Relaxed crystal structures

S (P3221), relaxed in rev-vdW-DF2:
{"group": "P3_221", "cell": {"a": 7.473, "c": 4.397}, "sites": [["S", "3a", 0.1156, 0, "2/3"], ["S", "6c", 0.2296, 0.6854, 0.0933]]}

S (I4mm), relaxed in rev-vdW-DF2:
{"group": "I4mm", "cell": {"a": 8.399, "c": 7.155}, "sites": [["S", "8d", 0.284, 0, 0.0726], ["S", "8c", 0.2007, 0.2007, 0.9354]]}

S (R-3), relaxed in rev-vdW-DF2:
{"group": "R-3", "cell": {"a": 9.082, "c": 12.83}, "sites": [["S", "18f", 0.4185, 0.1606, 0.0151], ["S", "18f", 0.2331, 0.9424, 0.0892]]}

S (I222), relaxed in rev-vdW-DF2:
{"group": "I222", "cell": {"a": 12.326, "b": 8.166, "c": 4.235}, "sites": [["S", "8k", 0.1769, 0.1106, 0.1202], ["S", "8k", 0.0745, 0.2729, 0.887]]}

S (C2), relaxed in rev-vdW-DF2:
{"group": "C2", "cell": {"a": 8.382, "b": 8.255, "c": 7.254, "beta": 117.72}, "sites": [["S", "4c", 0.1357, 0.3051, 0.1078], ["S", "4c", 0.1765, 0.1419, 0.3436], ["S", "4c", 0.2716, 0.9288, 0.2777], ["S", "4c", 0.0613, 0.7624, 0.1614]]}

S (P21), relaxed in rev-vdW-DF2:
{"group": "P2_1", "cell": {"a": 8.65, "b": 7.568, "c": 8.116, "beta": 124.28}, "sites": [["S", "2a", 0.3862, 0.2756, 0.2045], ["S", "2a", 0.0996, 0.2829, 0.9869], ["S", "2a", 0.4493, 0.0464, 0.3713], ["S", "2a", 0.0549, 0.1951, 0.7209], ["S", "2a", 0.5451, 0.8618, 0.2575], ["S", "2a", 0.9722, 0.9328, 0.6825], ["S", "2a", 0.3248, 0.6947, 0.068], ["S", "2a", 0.2037, 0.7741, 0.7745]]}

S (P21212), relaxed in rev-vdW-DF2:
{"group": "P2_12_12", "cell": {"a": 12.256, "b": 7.999, "c": 4.246}, "sites": [["S", "4c", 0.1572, 0.1584, 0.3386], ["S", "4c", 0.1929, 0.9388, 0.0992], ["S", "4c", 0.0394, 0.2899, 0.0897], ["S", "4c", 0.8913, 0.2555, 0.3165]]}

S (P4/n), relaxed in rev-vdW-DF2:
{"group": "P4/n", "origin": 2, "cell": {"a": 10.203, "c": 4.322}, "sites": [["S", "8g", 0.0201, 0.1996, 0.0886], ["S", "8g", 0.0548, 0.3746, 0.3188]]}

S (R-3m), relaxed in rev-vdW-DF2:
{"group": "R-3m", "cell": {"a": 6.968, "c": 10.227}, "sites": [["S", "18h", 0.1565, 0.8435, 0.0432]]}
